Relaxed structures: La3SnO3

In La3SnO3, one Sn atom in 4 was replaced by Ga, In or Bi. All runs used one cell of 28 atoms, in which the atoms and the lattice relaxed.

La3SnO3 (C2/m), relaxed in r2SCAN:
{"group": "C2/m", "cell": {"a": 14.477, "b": 3.976, "c": 12.703, "beta": 119.86}, "sites": [["La", "4i", 0.1229, 0, 0.9401], ["La", "4i", 0.1261, 0, 0.4002], ["La", "4i", 0.1554, 0.5, 0.7042], ["O", "4i", 0.0625, 0, 0.6928], ["O", "4i", 0.1646, 0.5, 0.5146], ["O", "4i", 0.1913, 0.5, 0.9066], ["Sn", "4i", 0.1152, 0.5, 0.1734]]}

La3SnO3 (C2/m), relaxed in PBEsol:
{"group": "C2/m", "cell": {"a": 14.324, "b": 3.951, "c": 12.534, "beta": 120.15}, "sites": [["La", "4i", 0.1226, 0, 0.9383], ["La", "4i", 0.1267, 0, 0.3989], ["La", "4i", 0.1549, 0.5, 0.7033], ["O", "4i", 0.0633, 0, 0.6961], ["O", "4i", 0.1646, 0.5, 0.5137], ["O", "4i", 0.1918, 0.5, 0.9065], ["Sn", "4i", 0.1143, 0.5, 0.1704]]}

La3SnO3 (started in C2/m), relaxed in HSE06:
{"group": "P-1", "cell": {"a": 3.95, "b": 7.499, "c": 11.243, "alpha": 82.77, "beta": 79.88, "gamma": 74.73}, "sites": [["La", "2i", 0.1235, 0.6937, 0.0594], ["La", "2i", 0.1252, 0.1501, 0.5994], ["La", "2i", 0.3433, 0.6086, 0.7048], ["O", "2i", 0.0626, 0.5649, 0.3099], ["O", "2i", 0.3087, 0.4765, 0.9061], ["O", "2i", 0.335, 0.8152, 0.5147], ["Sn", "2i", 0.3862, 0.0554, 0.1721]]}

Ga substituting for Sn in La3SnO3 (C2/m), 1 in 4, relaxed in r2SCAN:
28
Lattice="-7.2873 1.9875 -0.0366 0.0127 7.9961 0 -0.7255 -2.0002 -10.7761" pbc="T T T"
La -2.913 1.968 -10.158
La -2.937 6.009 -10.132
O -4.165 0.007 -9.761
O -4.124 3.978 -9.786
Sn -7.542 5.946 -9.195
Sn -7.445 2.047 -8.933
La -4.937 0.013 -7.577
La -4.922 3.981 -7.598
O -3.654 5.999 -7.506
O -3.65 1.991 -7.402
La -1.457 6.008 -6.563
La -1.491 1.979 -6.432
O -6.316 4.047 -5.559
O -6.382 7.938 -5.565
O -1.675 -0.075 -5.226
O -1.615 4.064 -5.236
La -6.514 2.002 -4.333
La -6.532 5.984 -4.236
O -4.346 2.001 -3.388
O -4.329 5.977 -3.315
La -3.058 3.975 -3.231
La -3.071 7.998 -3.202
Sn -0.576 1.956 -1.884
Ga -0.413 6.014 -1.654
O -3.871 3.972 -1.056
O -3.874 8.005 -1.027
La -5.123 2.009 -0.702
La -5.069 5.976 -0.72

Ga substituting for Sn in La3SnO3 (C2/m), 1 in 4, relaxed in PBEsol:
28
Lattice="-7.2112 1.9773 -0.0318 0.0096 7.9439 -0.0018 -0.7101 -1.9844 -10.6101" pbc="T T T"
La -2.885 1.964 -9.971
La -2.899 5.97 -9.959
O -4.116 0.006 -9.61
O -4.081 3.961 -9.632
Sn -7.454 5.919 -9.068
Sn -7.363 2.024 -8.836
La -4.872 3.96 -7.468
La -4.882 0.014 -7.449
O -3.611 5.96 -7.4
O -3.599 1.983 -7.332
La -1.424 5.968 -6.476
La -1.452 1.971 -6.361
O -6.268 4.018 -5.463
O -6.327 7.894 -5.473
O -1.644 -0.063 -5.154
O -1.59 4.031 -5.159
La -6.473 1.988 -4.238
La -6.486 5.951 -4.154
O -4.308 1.994 -3.31
O -4.288 5.939 -3.257
La -3.031 3.953 -3.192
La -3.052 7.949 -3.174
Sn -0.566 1.952 -1.802
Ga -0.384 5.974 -1.608
O -3.82 3.954 -1.035
O -3.821 7.949 -1.014
La -5.054 1.993 -0.702
La -5.014 5.942 -0.715

Ga substituting for Sn in La3SnO3 (C2/m), 1 in 4, relaxed in HSE06:
28
Lattice="-7.2783 1.9713 -0.0408 0.0149 7.9391 0.0039 -0.7326 -1.9913 -10.8088" pbc="T T T"
La -2.917 1.944 -10.212
La -2.951 5.962 -10.164
O -4.176 0.006 -9.789
O -4.126 3.937 -9.816
Sn -7.543 5.88 -9.219
Sn -7.458 2.046 -8.971
La -4.945 0.01 -7.61
La -4.925 3.946 -7.632
O -3.66 5.952 -7.516
O -3.673 1.971 -7.376
La -1.467 5.965 -6.57
La -1.512 1.961 -6.43
O -6.301 4.015 -5.582
O -6.376 7.876 -5.588
O -1.675 -0.082 -5.237
O -1.614 4.038 -5.248
La -6.482 1.988 -4.366
La -6.504 5.933 -4.262
O -4.321 1.982 -3.426
O -4.31 5.937 -3.337
La -3.04 3.942 -3.23
La -3.047 7.942 -3.191
Sn -0.566 1.935 -1.887
Ga -0.431 5.967 -1.663
O -3.869 3.936 -1.066
O -3.876 7.953 -1.027
La -5.122 1.997 -0.699
La -5.056 5.929 -0.727

In substituting for Sn in La3SnO3 (C2/m), 1 in 4, relaxed in r2SCAN:
28
Lattice="-7.3065 1.9944 -0.0288 0.013 8.0246 0.0033 -0.717 -2.0117 -10.798" pbc="T T T"
La -2.917 1.963 -10.143
La -2.951 6.035 -10.123
O -4.17 0.005 -9.764
O -4.122 3.987 -9.79
Sn -7.548 5.966 -9.196
Sn -7.454 2.045 -8.934
La -4.95 0.009 -7.58
La -4.931 3.989 -7.61
O -3.663 6.016 -7.51
O -3.655 1.992 -7.423
La -1.463 6.027 -6.558
La -1.495 1.981 -6.442
O -6.331 4.057 -5.583
O -6.392 7.961 -5.573
O -1.615 4.069 -5.25
O -1.687 -0.073 -5.24
La -6.518 2.012 -4.36
La -6.527 5.99 -4.264
O -4.354 2.017 -3.406
O -4.33 5.992 -3.323
La -3.057 3.985 -3.237
La -3.093 8.033 -3.207
Sn -0.569 1.96 -1.891
In -0.445 6.04 -1.647
O -3.866 3.981 -1.048
O -3.881 8.044 -1.017
La -5.116 2.031 -0.692
La -5.046 5.989 -0.717

In substituting for Sn in La3SnO3 (C2/m), 1 in 4, relaxed in PBEsol:
28
Lattice="-7.2248 1.9831 -0.0249 0.0099 7.9684 0.0014 -0.7024 -1.9949 -10.6428" pbc="T T T"
La -2.886 1.958 -9.973
La -2.911 5.993 -9.964
O -4.119 0.004 -9.625
O -4.076 3.968 -9.648
Sn -7.454 5.934 -9.071
Sn -7.367 2.025 -8.845
La -4.892 0.01 -7.464
La -4.878 3.966 -7.491
O -3.605 1.982 -7.354
O -3.62 5.975 -7.411
La -1.432 5.984 -6.476
La -1.459 1.972 -6.372
O -6.277 4.026 -5.496
O -6.33 7.913 -5.488
O -1.651 -0.064 -5.168
O -1.585 4.036 -5.174
La -6.465 1.998 -4.277
La -6.47 5.954 -4.192
O -4.313 2.006 -3.323
O -4.285 5.952 -3.265
La -3.025 3.96 -3.198
La -3.064 7.978 -3.176
Sn -0.558 1.955 -1.818
In -0.438 5.996 -1.613
O -3.814 3.96 -1.029
O -3.83 7.983 -1.005
La -5.047 2.013 -0.696
La -4.99 5.952 -0.714

In substituting for Sn in La3SnO3 (C2/m), 1 in 4, relaxed in HSE06:
28
Lattice="-7.2971 1.979 -0.0366 0.0146 7.9685 0.0063 -0.7291 -2.0018 -10.8315" pbc="T T T"
La -2.926 1.94 -10.197
La -2.967 5.99 -10.161
O -4.184 0.005 -9.793
O -4.128 3.95 -9.824
Sn -7.554 5.905 -9.226
Sn -7.466 2.044 -8.974
La -4.956 0.007 -7.612
La -4.935 3.956 -7.645
O -3.672 5.971 -7.526
O -3.677 1.974 -7.409
La -1.475 5.985 -6.568
La -1.517 1.963 -6.44
O -6.321 4.027 -5.608
O -6.389 7.9 -5.598
O -1.698 -0.08 -5.257
O -1.62 4.043 -5.265
La -6.493 1.997 -4.39
La -6.507 5.942 -4.288
O -4.332 1.999 -3.454
O -4.318 5.95 -3.344
La -3.043 3.952 -3.239
La -3.077 7.978 -3.201
Sn -0.559 1.941 -1.9
In -0.452 5.997 -1.655
O -3.862 3.945 -1.059
O -3.883 7.993 -1.019
La -5.117 2.019 -0.687
La -5.035 5.944 -0.726

Bi substituting for Sn in La3SnO3 (C2/m), 1 in 4, relaxed in r2SCAN:
28
Lattice="-7.1706 1.995 -0.12 -0.0003 7.9787 -0.0005 -0.8329 -1.994 -11.1177" pbc="T T T"
La -2.943 1.985 -10.49
La -2.956 5.996 -10.486
O -4.136 3.987 -10.162
O -4.157 0.004 -10.147
Sn -7.433 2.012 -9.242
Sn -7.432 5.967 -9.23
La -4.936 0 -7.902
La -4.922 3.991 -7.918
O -3.669 1.99 -7.756
O -3.664 5.99 -7.79
La -1.585 1.997 -6.665
La -1.571 5.983 -6.691
O -6.195 3.993 -5.802
O -6.238 7.976 -5.8
O -1.741 -0.015 -5.409
O -1.755 4.005 -5.409
La -6.45 2.009 -4.607
La -6.44 5.971 -4.597
O -4.354 1.982 -3.482
O -4.341 5.997 -3.477
La -3.122 3.977 -3.349
La -3.098 7.992 -3.34
Sn -0.569 1.998 -2.005
Bi -0.576 5.981 -1.986
O -3.83 3.994 -1.094
O -3.852 7.975 -1.095
La -5.042 2.005 -0.702
La -5.044 5.975 -0.704

Bi substituting for Sn in La3SnO3 (C2/m), 1 in 4, relaxed in PBEsol:
28
Lattice="-7.0966 1.99 -0.0934 -0.0003 7.959 -0.0001 -0.7872 -1.9897 -10.8809" pbc="T T T"
La -2.898 1.985 -10.242
La -2.903 5.975 -10.244
O -4.089 0.001 -9.92
O -4.078 3.979 -9.929
Sn -7.329 1.996 -9.089
Sn -7.313 5.963 -9.041
La -4.844 -0.003 -7.707
La -4.837 3.983 -7.719
O -3.593 1.987 -7.626
O -3.592 5.972 -7.638
La -1.504 5.965 -6.552
La -1.515 1.995 -6.54
O -6.14 3.975 -5.651
O -6.166 7.964 -5.649
O -1.693 -0.007 -5.307
O -1.717 3.987 -5.307
La -6.378 5.958 -4.452
La -6.39 2.002 -4.445
O -4.304 1.978 -3.339
La -3.069 3.969 -3.27
O -4.296 5.982 -3.345
La -3.044 7.97 -3.266
Sn -0.557 1.997 -1.905
Bi -0.578 5.961 -1.91
O -3.786 3.987 -1.059
O -3.799 7.953 -1.064
La -4.979 1.994 -0.712
La -4.987 5.965 -0.712

Bi substituting for Sn in La3SnO3 (C2/m), 1 in 4, relaxed in HSE06:
28
Lattice="-7.1597 1.9752 -0.1437 -0.0002 7.9001 -0.0002 -0.8672 -1.9747 -11.2062" pbc="T T T"
La -2.961 1.962 -10.597
La -2.981 5.939 -10.585
O -4.16 3.945 -10.251
O -4.185 0.006 -10.231
Sn -7.471 1.995 -9.325
Sn -7.477 5.906 -9.335
La -4.977 0 -7.987
La -4.964 3.95 -8.008
O -3.721 1.971 -7.766
O -3.71 5.93 -7.819
La -1.63 1.976 -6.709
La -1.614 5.924 -6.739
O -6.221 3.961 -5.885
O -6.261 7.889 -5.878
O -1.742 -0.017 -5.439
O -1.747 3.967 -5.436
La -6.434 1.99 -4.696
La -6.429 5.911 -4.667
O -4.322 1.964 -3.614
O -4.313 5.936 -3.587
La -3.113 3.936 -3.375
La -3.093 7.914 -3.366
Sn -0.548 1.968 -2.013
Bi -0.552 5.934 -1.998
O -3.819 3.952 -1.114
O -3.852 7.899 -1.114
La -5.042 1.988 -0.679
La -5.038 5.913 -0.687
